Relaxed structures: Sb(0001) on TaN-ended Ta2N(11−21) (ε-Fe2N structure)

The metal film is strained to fit the substrate, and the learned potential PET-MAD placed it. DFT then relaxed the substrate's upper half and the film's two nearest planes, with the rest of the film rigid.

The strained film alone (42 Sb atoms), relaxed in r2SCAN+rVV10:
42
Lattice="7.2167 0 0 -2.8489 14.1494 0 0 0 30.933" pbc="T T F"
Sb -1.718 9.8 15.839
Sb 5.075 1.711 15.877
Sb 1.568 3.732 15.888
Sb 5.29 5.74 15.861
Sb 1.798 7.779 15.851
Sb 2.02 11.806 15.868
Sb -1.487 13.844 15.854
Sb -0.595 7.738 17.435
Sb -0.379 11.769 17.44
Sb 2.691 1.663 17.469
Sb 6.4 3.691 17.48
Sb 2.907 5.721 17.457
Sb 3.133 9.741 17.457
Sb 3.347 13.788 17.459
Sb 0.368 1.498 20.163
Sb 4.085 3.52 20.163
Sb 0.585 5.541 20.163
Sb 4.302 7.562 20.163
Sb 0.802 9.584 20.163
Sb 4.519 11.605 20.163
Sb 1.019 13.626 20.163
Sb 5.18 1.498 21.674
Sb 1.68 3.52 21.674
Sb 5.397 5.541 21.674
Sb 1.897 7.562 21.674
Sb -1.603 9.584 21.674
Sb 2.114 11.605 21.674
Sb -1.386 13.626 21.674
Sb 2.774 1.498 23.945
Sb 6.491 3.52 23.945
Sb 2.991 5.541 23.945
Sb -0.509 7.562 23.945
Sb 3.208 9.584 23.945
Sb -0.292 11.605 23.945
Sb 3.425 13.626 23.945
Sb 0.368 1.498 25.455
Sb 4.085 3.52 25.455
Sb 0.585 5.541 25.455
Sb 4.302 7.562 25.455
Sb 0.802 9.584 25.455
Sb 4.519 11.605 25.455
Sb 1.019 13.626 25.455

The substrate's slab alone (24 N and 48 Ta atoms), relaxed in r2SCAN+rVV10:
72
Lattice="7.2167 0 0 -2.8489 14.1494 0 0 0 30.933" pbc="T T F"
N 6.233 2.823 5.509
N 2.696 5.732 5.5
N 4.808 9.898 5.509
N 1.272 12.807 5.5
N 2.428 1.993 6.25
N -0.888 6.657 6.272
Ta 1.23 6.898 6.319
N 1.003 9.068 6.25
N -2.313 13.731 6.272
Ta -0.195 13.973 6.319
Ta 4.594 2.221 6.433
Ta -0.627 4.531 6.443
Ta 3.169 9.295 6.433
Ta -2.051 11.605 6.443
Ta 0.334 1.699 6.528
Ta -1.09 8.774 6.528
Ta 2.252 4.109 6.603
Ta 4.216 6.408 6.634
Ta 0.828 11.184 6.603
Ta 2.791 13.482 6.634
N 4.171 0.513 7.636
N 2.747 7.588 7.636
Ta 4.566 4.19 8.512
Ta 3.141 11.264 8.512
Ta 2.63 1.798 8.577
Ta -0.744 6.535 8.568
Ta 1.205 8.873 8.577
Ta -2.169 13.609 8.568
N 2.437 3.913 8.749
N 1.012 10.988 8.749
Ta 5.608 1.317 8.951
Ta 0.323 3.675 8.95
Ta 2.253 6.033 8.95
Ta 4.183 8.392 8.951
Ta -1.102 10.75 8.95
Ta 0.828 13.107 8.95
N 2.186 0.202 9.929
N 6.064 4.921 9.909
N 0.762 7.277 9.929
N 4.639 11.996 9.909
Ta 0.672 1.397 10.906
Ta 2.636 3.751 10.883
Ta 4.545 6.093 10.89
Ta -0.752 8.472 10.906
Ta 1.211 10.826 10.883
Ta 3.121 13.168 10.89
N 5.786 1.165 11.14
N 4.362 8.239 11.14
Ta 5.628 3.311 11.245
Ta 4.204 10.386 11.245
Ta 3.678 0.937 11.301
Ta 0.317 5.659 11.281
Ta 2.253 8.011 11.301
Ta -1.107 12.733 11.281
N 2.136 2.181 12.268
N 0.711 9.256 12.268
Ta 6.002 1.037 13.228
Ta 0.628 3.438 13.153
Ta 2.575 5.771 13.171
Ta 4.577 8.111 13.228
Ta -0.796 10.513 13.153
Ta 1.151 12.846 13.171
Ta 1.605 0.533 13.449
Ta 3.693 3.016 13.411
Ta 5.526 5.312 13.439
Ta 0.18 7.608 13.449
Ta 2.268 10.091 13.411
Ta 4.101 12.387 13.439
N 5.766 3.152 13.602
N 0.449 5.518 13.586
N 4.342 10.226 13.602
N -0.976 12.593 13.586

The strained film alone (42 Sb atoms), relaxed in r2SCAN+rVV10:
42
Lattice="7.2167 0 0 -2.8489 14.1494 0 0 0 30.933" pbc="T T F"
Sb 5.296 1.353 15.147
Sb 1.796 3.374 15.147
Sb 5.513 5.395 15.147
Sb 2.013 7.417 15.147
Sb -1.487 9.438 15.147
Sb 2.23 11.459 15.147
Sb -1.27 13.481 15.147
Sb 2.91 1.311 16.74
Sb -0.59 3.332 16.74
Sb 3.127 5.353 16.74
Sb -0.373 7.375 16.74
Sb 3.344 9.396 16.74
Sb -0.156 11.417 16.74
Sb 3.561 13.438 16.74
Sb 0.608 1.103 19.56
Sb 4.325 3.124 19.56
Sb 0.825 5.145 19.56
Sb 4.542 7.167 19.56
Sb 1.042 9.188 19.56
Sb 4.759 11.209 19.56
Sb 1.259 13.231 19.56
Sb 5.419 1.103 21.07
Sb 1.92 3.124 21.07
Sb 5.636 5.145 21.07
Sb 2.137 7.167 21.07
Sb -1.363 9.188 21.07
Sb 2.354 11.209 21.07
Sb -1.146 13.231 21.07
Sb 3.014 1.103 23.341
Sb -0.486 3.124 23.341
Sb 3.231 5.145 23.341
Sb -0.269 7.167 23.341
Sb 3.448 9.188 23.341
Sb -0.052 11.209 23.341
Sb 3.665 13.231 23.341
Sb 0.608 1.103 24.851
Sb 4.325 3.124 24.851
Sb 0.825 5.145 24.851
Sb 4.542 7.167 24.851
Sb 1.042 9.188 24.851
Sb 4.759 11.209 24.851
Sb 1.259 13.231 24.851
